Relaxed structures: P-3c1 Mg4Nb2O9(0001) on F-43m CdTe(111)B

3 cells of Mg4Nb2O9(0001) on 4 of CdTe(111)B, with [01-10] along [10-1]; the film is strained by +3.7% and +3.7% in the plane and −1.9% along its normal. The learned potential PET-MAD placed the film on the substrate, for up to three pairs of terminations. DFT then relaxed up to 6 Å on each side of the interface, with the rest of the substrate held and the rest of the film rigid, and the same atoms of each slab alone.

The strained slab of P-3c1 Mg4Nb2O9(0001) alone (36 Mg, 18 Nb and 81 O atoms), relaxed in r2SCAN+rVV10:
135
Lattice="9.2304 0 0 4.6152 7.9938 0 0 0 32" pbc="T T F"
Mg 5.348 6.638 6.73
Mg 9.963 3.974 6.756
O 3.7 0.366 6.997
O 6.988 0.353 6.997
O 0.738 0.531 6.958
O 2.362 3.025 6.976
O 8.327 3.036 6.976
O 5.356 3.207 6.997
O 3.711 5.699 6.958
O 6.98 5.69 6.958
O 9.97 5.859 6.977
Mg 5.348 1.308 7.403
Nb 8.423 1.304 7.695
Nb 3.814 3.974 7.695
Nb 8.421 6.642 7.695
Mg 2.264 1.304 8.261
Mg 6.886 3.983 8.261
Mg 11.51 6.634 8.261
O 7.013 2.04 9.17
O 9.721 2.096 9.221
O 3.884 2.387 9.171
O 11.712 4.705 9.221
O 5.125 4.761 9.224
O 8.457 5.124 9.222
O 7.086 7.386 9.224
O 9.762 7.498 9.171
O 13.063 7.771 9.225
Mg 9.963 3.975 10.073
Mg 5.348 6.64 10.056
Mg 5.348 1.311 10.179
Nb 8.435 1.303 10.697
Nb 3.812 3.989 10.697
Nb 8.413 6.636 10.697
O 0.64 0.312 11.492
O 3.953 0.399 11.492
O 6.836 0.56 11.49
O 5.255 2.976 11.492
O 8.568 3.063 11.492
O 2.22 3.225 11.49
O 9.871 5.641 11.492
O 3.953 5.728 11.492
O 6.836 5.889 11.49
Mg 2.271 1.312 12.395
Mg 6.886 3.977 12.395
Mg 11.502 6.641 12.395
Mg 5.348 1.312 12.893
Mg 9.964 3.976 12.893
Mg 5.348 6.641 12.893
O 10.015 2.066 13.797
O 3.667 2.223 13.798
O 6.98 2.312 13.796
O 5.399 4.73 13.797
O 8.282 4.888 13.798
O 11.595 4.976 13.796
O 10.015 7.395 13.797
O 6.98 7.641 13.796
O 12.897 7.553 13.798
Nb 8.425 1.311 14.555
Nb 3.81 3.976 14.555
Nb 8.425 6.641 14.555
Mg 2.272 1.313 15.294
Mg 6.887 3.978 15.294
Mg 11.502 6.643 15.294
O 3.807 0.16 16.063
O 0.508 0.558 16.061
O 7.117 0.552 16.063
O 8.422 2.825 16.063
O 2.501 3.217 16.063
O 5.123 3.223 16.061
O 3.807 5.489 16.063
O 7.117 5.882 16.063
O 9.738 5.887 16.061
Mg 5.35 1.313 16.829
Mg 9.966 3.977 16.829
Mg 5.35 6.642 16.829
Nb 8.427 1.314 17.567
Nb 3.812 3.979 17.567
Nb 8.427 6.643 17.567
O 6.838 2.063 18.328
O 3.955 2.225 18.325
O 9.872 2.313 18.328
O 11.453 4.728 18.328
O 8.57 4.89 18.325
O 5.257 4.978 18.328
O 6.838 7.393 18.328
O 9.872 7.643 18.328
O 13.185 7.554 18.325
Mg 2.272 1.314 19.23
Mg 6.887 3.979 19.23
Mg 11.502 6.643 19.23
Mg 5.35 1.313 19.728
Mg 9.966 3.978 19.728
Mg 5.35 6.642 19.728
O 6.978 0.312 20.636
O 3.668 0.399 20.629
O 0.786 0.56 20.631
O 2.363 2.977 20.636
O 8.283 3.064 20.629
O 5.401 3.225 20.631
O 6.978 5.641 20.636
O 3.668 5.729 20.629
O 10.016 5.889 20.631
Nb 8.427 1.314 21.412
Nb 3.812 3.978 21.412
Nb 8.427 6.643 21.412
Mg 2.271 1.313 22.049
Mg 6.886 3.978 22.049
Mg 11.501 6.642 22.049
O 7.107 2.103 22.911
O 9.764 2.058 22.909
O 3.783 2.444 22.913
O 5.148 4.723 22.909
O 11.722 4.768 22.911
O 8.398 5.109 22.913
O 7.107 7.432 22.911
O 9.764 7.388 22.909
O 13.013 7.774 22.913
Mg 5.346 1.316 23.828
Mg 9.961 3.98 23.828
Mg 5.346 6.645 23.828
Nb 8.424 1.314 24.415
Nb 3.809 3.979 24.415
Nb 8.424 6.644 24.415
O 0.63 0.356 25.155
O 3.924 0.373 25.154
O 6.872 0.55 25.152
O 5.245 3.021 25.155
O 8.539 3.038 25.154
O 2.257 3.215 25.152
O 3.924 5.703 25.154
O 9.861 5.686 25.155
O 6.872 5.88 25.152
Mg 2.27 1.315 25.285
Mg 6.885 3.98 25.285
Mg 11.501 6.644 25.285

The interface (24 Cd, 36 Mg, 18 Nb, 81 O and 24 Te atoms), relaxed in r2SCAN+rVV10:
183
Lattice="9.2304 0 0 4.6152 7.9938 0 0 0 57.6" pbc="T T F"
Te 2.315 3.997 7.078
Cd 2.31 1.56 8.766
Cd 4.422 5.212 8.773
Cd 9.438 5.221 8.775
Te 6.926 6.665 9.43
Cd 6.931 1.343 9.882
Te 4.593 2.676 10.092
Te 9.264 2.684 10.09
Te 11.545 6.642 10.089
Cd 4.615 2.665 12.862
Cd 9.23 2.665 12.862
Cd 6.923 6.662 12.862
Cd 11.538 6.662 12.862
Te 0 0 13.804
Te 4.615 0 13.804
Te 2.308 3.997 13.804
Te 6.923 3.997 13.804
Cd 0 0 16.63
Cd 4.615 0 16.63
Cd 2.308 3.997 16.63
Cd 6.923 3.997 16.63
Te 2.308 1.332 17.572
Te 6.923 1.332 17.572
Te 4.615 5.329 17.572
Te 9.23 5.329 17.572
Cd 2.308 1.332 20.398
Cd 6.923 1.332 20.398
Cd 4.615 5.329 20.398
Cd 9.23 5.329 20.398
Te 4.615 2.665 21.34
Te 9.23 2.665 21.34
Te 6.923 6.662 21.34
Te 11.538 6.662 21.34
Cd 9.213 2.723 24.166
Cd 4.552 2.805 24.156
Cd 6.913 6.726 24.168
Cd 11.536 6.716 24.158
Te 4.596 0.121 25.04
Te 6.897 4.061 25.011
Te 9.232 0.067 25.129
Te 11.477 4.064 25.207
Cd 6.727 4.028 27.801
Cd 9.758 7.976 27.784
Cd 13.304 7.811 27.897
Cd 11.497 4.762 27.987
Te 8.972 5.537 28.844
Te 6.931 1.554 29.126
Te 4.662 5.407 29.122
Mg 8.672 6.396 31.615
O 4.036 0.271 32.144
O 1.044 0.151 32.172
O 7.009 0.167 32.205
O 2.397 2.813 32.185
O 5.668 2.83 32.195
O 8.655 3.009 32.173
O 7.037 5.521 32.178
O 10.265 5.487 32.219
O 4.042 5.655 32.259
Mg 8.652 1.119 32.643
Mg 4.026 3.758 32.634
Nb 2.501 1.077 32.859
Nb 7.12 3.785 32.877
Nb 11.714 6.442 32.908
Mg 5.573 1.093 33.434
Mg 10.178 3.772 33.447
Mg 5.583 6.444 33.451
O 1.068 1.826 34.366
O 3.805 1.969 34.367
O 7.197 2.183 34.372
O 5.713 4.479 34.389
O 8.395 4.55 34.446
O 11.802 4.867 34.409
O 13.063 7.306 34.398
O 7.141 7.604 34.439
O 10.409 7.174 34.455
Mg 8.651 6.439 35.229
Mg 8.643 1.112 35.391
Mg 4.032 3.776 35.404
Nb 2.49 1.097 35.886
Nb 7.121 3.787 35.89
Nb 11.711 6.449 35.9
O 3.938 0.114 36.699
O 7.25 0.2 36.699
O 0.902 0.362 36.698
O 8.553 2.778 36.699
O 2.635 2.865 36.699
O 5.518 3.027 36.698
O 3.938 5.443 36.699
O 7.25 5.53 36.699
O 10.133 5.691 36.698
Mg 5.569 1.114 37.602
Mg 10.184 3.779 37.602
Mg 5.569 6.443 37.602
Mg 8.646 1.114 38.1
Mg 4.03 3.778 38.1
Mg 8.646 6.443 38.1
O 4.082 1.867 39.004
O 6.964 2.025 39.006
O 10.277 2.114 39.003
O 8.697 4.532 39.004
O 11.579 4.69 39.006
O 5.662 4.779 39.003
O 13.312 7.197 39.004
O 6.964 7.355 39.006
O 10.277 7.443 39.003
Nb 2.492 1.113 39.763
Nb 7.107 3.778 39.763
Nb 11.722 6.443 39.763
Mg 5.569 1.115 40.501
Mg 10.184 3.78 40.501
Mg 5.569 6.445 40.501
O 1.183 0.355 41.27
O 3.805 0.36 41.268
O 2.489 2.627 41.271
O 5.799 3.019 41.27
O 8.42 3.025 41.268
O 7.104 5.291 41.271
O 3.805 5.689 41.268
O 10.414 5.684 41.27
O 11.719 7.956 41.271
Mg 8.648 1.115 42.036
Mg 4.032 3.779 42.036
Mg 8.648 6.444 42.036
Nb 2.494 1.116 42.774
Nb 7.109 3.781 42.774
Nb 11.724 6.445 42.774
O 10.135 1.865 43.535
O 7.252 2.027 43.532
O 3.939 2.115 43.535
O 5.52 4.53 43.535
O 11.867 4.692 43.532
O 8.554 4.78 43.535
O 10.135 7.195 43.535
O 7.252 7.356 43.532
O 13.17 7.445 43.535
Mg 5.569 1.116 44.437
Mg 10.184 3.781 44.437
Mg 5.569 6.445 44.437
Mg 8.648 1.115 44.936
Mg 4.032 3.78 44.936
Mg 8.648 6.444 44.936
O 1.045 0.114 45.843
O 6.965 0.201 45.836
O 4.083 0.362 45.839
O 5.66 2.779 45.843
O 2.35 2.866 45.836
O 8.698 3.027 45.839
O 10.275 5.443 45.843
O 6.965 5.531 45.836
O 4.083 5.691 45.839
Nb 2.494 1.116 46.619
Nb 7.109 3.78 46.619
Nb 11.724 6.445 46.619
Mg 5.568 1.115 47.256
Mg 10.183 3.78 47.256
Mg 5.568 6.444 47.256
O 1.174 1.905 48.118
O 3.83 1.86 48.116
O 7.08 2.246 48.12
O 8.445 4.525 48.116
O 5.789 4.569 48.118
O 11.695 4.911 48.12
O 10.404 7.234 48.118
O 13.061 7.189 48.116
O 7.08 7.576 48.12
Mg 8.643 1.118 49.035
Mg 4.028 3.782 49.035
Mg 8.643 6.447 49.035
Nb 2.491 1.116 49.623
Nb 7.106 3.781 49.623
Nb 11.721 6.446 49.623
O 3.927 0.158 50.362
O 7.221 0.175 50.361
O 0.939 0.352 50.359
O 2.606 2.84 50.361
O 8.543 2.823 50.362
O 5.554 3.017 50.359
O 3.927 5.487 50.362
O 7.221 5.505 50.361
O 10.169 5.682 50.359
Mg 5.567 1.117 50.493
Mg 10.182 3.782 50.493
Mg 5.567 6.446 50.493
